Relaxed structures: I41/amd Sn(100) on P63/mmc Mg(10-11)

4 cells of Sn(100) on 4 of Mg(10-11), with [001] along [1-210]; the film is strained by +1.1% and −1.4% in the plane and −0.2% along its normal. The learned potential PET-MAD placed the film on the substrate, for up to three pairs of terminations. DFT then relaxed up to 6 Å on each side of the interface, with the rest of the substrate held and the rest of the film rigid, and the same atoms of each slab alone.

The interface (Mg40Sn32), relaxed in r2SCAN+rVV10:
72
Lattice="-6.2835 0 0 0 -11.8023 0 0 0 34.56" pbc="T T F"
Mg -6.28 -10.304 6.895
Mg -3.138 -10.304 6.895
Mg -4.709 -4.403 6.895
Mg -1.567 -4.403 6.895
Mg -6.28 -7.115 7.24
Mg -3.138 -7.115 7.24
Mg -4.709 -1.214 7.24
Mg -1.567 -1.214 7.24
Mg -4.709 -8.97 9.277
Mg -1.567 -8.97 9.277
Mg -6.28 -3.069 9.277
Mg -3.138 -3.069 9.277
Mg -6.282 -11.716 9.698
Mg -3.141 -11.716 9.698
Mg -4.712 -5.814 9.698
Mg -1.57 -5.814 9.698
Mg -3.142 -7.667 11.705
Mg 0 -7.667 11.705
Mg -4.713 -1.766 11.705
Mg -1.571 -1.766 11.705
Mg -4.713 -10.408 12.107
Mg -1.571 -10.408 12.107
Mg -3.142 -4.507 12.107
Mg 0 -4.507 12.107
Mg -3.148 -0.436 14.145
Mg -0.006 -0.436 14.145
Mg -4.698 -6.336 14.163
Mg -1.556 -6.336 14.163
Mg -6.223 -9.091 14.505
Mg -3.081 -9.091 14.505
Mg -4.782 -3.206 14.479
Mg -1.641 -3.206 14.479
Mg -4.736 -10.886 16.569
Mg -1.594 -10.886 16.569
Mg -6.254 -4.98 16.574
Mg -3.112 -4.98 16.574
Mg -4.466 -7.772 16.917
Mg -1.324 -7.772 16.917
Mg -3.433 -1.874 16.869
Mg -0.291 -1.874 16.869
Sn -6.066 -9.527 19.06
Sn -2.924 -9.527 19.06
Sn -5.828 -3.53 19.235
Sn -2.686 -3.53 19.235
Sn -5.004 -0.602 19.215
Sn -1.862 -0.602 19.215
Sn -5.807 -6.49 19.264
Sn -2.665 -6.49 19.264
Sn -3.535 -9.474 22.095
Sn -0.394 -9.474 22.095
Sn -3.567 -3.527 22.146
Sn -0.425 -3.527 22.146
Sn -3.819 -6.506 22.182
Sn -0.677 -6.506 22.182
Sn -4.199 -0.591 22.164
Sn -1.058 -0.591 22.164
Sn -5.622 -9.461 25.054
Sn -2.481 -9.461 25.054
Sn -5.236 -6.508 25.055
Sn -2.094 -6.508 25.055
Sn -5.622 -3.56 25.054
Sn -2.481 -3.56 25.054
Sn -5.236 -0.607 25.055
Sn -2.094 -0.607 25.055
Sn -3.836 -9.455 27.803
Sn -0.694 -9.455 27.803
Sn -3.905 -6.503 27.807
Sn -0.764 -6.503 27.807
Sn -3.836 -3.554 27.803
Sn -0.694 -3.554 27.803
Sn -3.905 -0.602 27.807
Sn -0.764 -0.602 27.807

The strained slab of I41/amd Sn(100) alone (Sn32), relaxed in r2SCAN+rVV10:
32
Lattice="-6.2835 0 0 0 -11.8023 0 0 0 21.6" pbc="T T F"
Sn -5.528 -9.402 6.582
Sn -2.387 -9.404 6.583
Sn -5.525 -6.452 6.588
Sn -2.383 -6.454 6.586
Sn -5.525 -3.503 6.581
Sn -2.384 -3.503 6.582
Sn -2.382 -0.551 6.587
Sn -5.524 -0.55 6.588
Sn -3.872 -9.411 9.312
Sn -0.73 -9.41 9.311
Sn -4.034 -6.459 9.315
Sn -0.893 -6.462 9.316
Sn -3.87 -3.511 9.313
Sn -0.729 -3.511 9.31
Sn -4.033 -0.56 9.314
Sn -0.892 -0.56 9.316
Sn -5.71 -9.414 12.265
Sn -2.568 -9.414 12.265
Sn -5.324 -6.46 12.266
Sn -2.182 -6.46 12.266
Sn -5.71 -3.512 12.265
Sn -2.568 -3.512 12.265
Sn -5.324 -0.559 12.266
Sn -2.182 -0.559 12.266
Sn -3.924 -9.407 15.015
Sn -0.782 -9.407 15.015
Sn -3.993 -6.455 15.019
Sn -0.852 -6.455 15.019
Sn -3.924 -3.506 15.015
Sn -0.782 -3.506 15.015
Sn -3.993 -0.554 15.019
Sn -0.852 -0.554 15.019
